Relaxed structures: Fm-3m TaN(100) on Pm-3m NbO(100)

2 cells of TaN(100) on 1 of NbO(100), with [010] along [010]; the film is strained by −4.1% and −4.1% in the plane and +2.3% along its normal. The learned potential PET-MAD placed the film on the substrate, for up to three pairs of terminations. DFT then relaxed up to 6 Å on each side of the interface, with the rest of the substrate held and the rest of the film rigid, and the same atoms of each slab alone.

The strained slab of Fm-3m TaN(100) alone (12 N and 12 Ta atoms), relaxed in r2SCAN+rVV10:
24
Lattice="4.2084 0 0 0 4.2084 0 0 0 25.92" pbc="T T F"
N 1.113 0.64 6.188
N 3.218 2.744 6.188
Ta 3.224 0.637 6.652
Ta 1.119 2.741 6.652
Ta 1.097 0.646 8.945
Ta 3.201 2.75 8.945
N 3.201 0.646 9.583
N 1.097 2.75 9.583
N 1.097 0.646 11.322
N 3.202 2.75 11.322
Ta 3.203 0.646 11.761
Ta 1.099 2.75 11.761
Ta 1.107 0.644 13.989
Ta 3.211 2.748 13.989
N 3.209 0.643 14.786
N 1.105 2.748 14.786
N 1.103 0.64 16.786
N 3.207 2.744 16.786
Ta 3.207 0.639 16.929
Ta 1.103 2.743 16.929
Ta 1.101 0.639 18.962
Ta 3.205 2.743 18.962
N 3.205 0.64 19.332
N 1.101 2.745 19.332
